Relaxed structures: Fm-3m HgF2(110) on Pm-3m SrTiO3(110)

1 cell of HgF2(110) on 1 of SrTiO3(110), with [1-10] along [001]; the film is strained by −0.4% and −0.4% in the plane and +0.7% along its normal. The learned potential PET-MAD placed the film on the substrate, for up to three pairs of terminations. DFT then relaxed up to 6 Å on each side of the interface, with the rest of the substrate held and the rest of the film rigid, and the same atoms of each slab alone.

The interface (24 F, 12 Hg, 21 O, 7 Sr and 7 Ti atoms), relaxed in r2SCAN+rVV10:
71
Lattice="3.902 0 0 0 5.5182 0 0 0 56" pbc="T T F"
O 1.954 4.438 6.748
O 0.002 2.602 7.653
Sr 0.001 0.075 7.83
Ti 1.952 3.034 7.776
O 1.952 1.203 9.066
O 1.95 3.964 9.326
Ti 1.953 0.065 10.554
Sr 0.001 2.793 10.6
O 0 5.502 10.561
O 1.951 1.38 11.947
O 1.951 4.139 11.947
Sr 0 0 13.326
O 0 2.759 13.326
Ti 1.951 2.759 13.326
O 1.951 1.38 14.706
O 1.951 4.139 14.706
O 0 0 16.085
Ti 1.951 0 16.085
Sr 0 2.759 16.085
O 1.951 1.38 17.465
O 1.951 4.139 17.465
Sr 0 0 18.844
O 0 2.759 18.844
Ti 1.951 2.759 18.844
O 1.959 4.163 20.17
O 1.956 1.413 20.264
Ti 1.912 0.016 21.621
Sr 3.877 2.771 21.561
O 0.014 5.509 21.552
O 1.96 3.992 22.837
O 1.973 1.214 23.088
O 0.018 2.7 24.244
Ti 1.874 2.805 24.229
Sr 3.89 0.144 24.788
O 1.961 4.248 25.524
F 1.963 1.488 25.771
Hg 1.963 3.617 27.411
F 0.009 5.391 27.427
F 1.964 2.352 29.109
Hg 0.011 0.797 29.364
F 1.962 4.975 29.482
F 0.011 2.154 31.144
Hg 1.962 3.598 31.343
F 0.011 4.934 31.382
Hg 0.011 0.852 33.262
F 1.962 2.232 33.262
F 1.962 4.991 33.262
F 0.011 2.232 35.236
Hg 1.962 3.611 35.236
F 0.011 4.991 35.236
Hg 0.011 0.852 37.209
F 1.962 2.232 37.209
F 1.962 4.991 37.209
F 0.011 2.232 39.182
Hg 1.962 3.611 39.182
F 0.011 4.991 39.182
Hg 0.011 0.852 41.155
F 1.962 2.232 41.155
F 1.962 4.991 41.155
F 0.011 2.232 43.128
Hg 1.962 3.611 43.128
F 0.011 4.991 43.128
Hg 0.014 0.849 45.093
F 2.036 2.22 45.097
F 1.895 4.996 45.094
F 0.193 2.268 47.066
Hg 1.966 3.608 47.141
F 3.735 4.948 47.062
Hg 0.009 0.851 49.085
F 2.343 2.181 49.203
F 1.58 5.042 49.197

The strained slab of Fm-3m HgF2(110) alone (24 F and 12 Hg atoms), relaxed in r2SCAN+rVV10:
36
Lattice="3.902 0 0 0 5.5182 0 0 0 35.84" pbc="T T F"
F 0.401 2.317 6.955
F 3.522 4.968 6.955
Hg 1.961 3.643 7.069
Hg 0.011 0.885 9.003
F 2.147 2.233 9.059
F 1.776 5.054 9.059
F 0.091 2.273 11.015
Hg 1.96 3.647 11.034
F 3.832 5.023 11.014
Hg 0.012 0.889 12.984
F 1.963 2.269 12.984
F 1.963 5.028 12.984
F 0.012 2.269 14.958
Hg 1.963 3.648 14.958
F 0.012 5.028 14.958
Hg 0.012 0.889 16.931
F 1.963 2.269 16.931
F 1.963 5.028 16.931
F 0.012 2.269 18.904
Hg 1.963 3.648 18.904
F 0.012 5.028 18.904
Hg 0.012 0.889 20.877
F 1.963 2.269 20.877
F 1.963 5.028 20.877
F 0.012 2.269 22.85
Hg 1.963 3.648 22.85
F 0.012 5.028 22.85
Hg 0.015 0.886 24.815
F 2.037 2.257 24.819
F 1.896 5.033 24.816
F 0.194 2.305 26.788
F 3.735 4.985 26.785
Hg 1.967 3.645 26.863
Hg 0.009 0.888 28.807
F 2.344 2.218 28.925
F 1.581 5.079 28.919
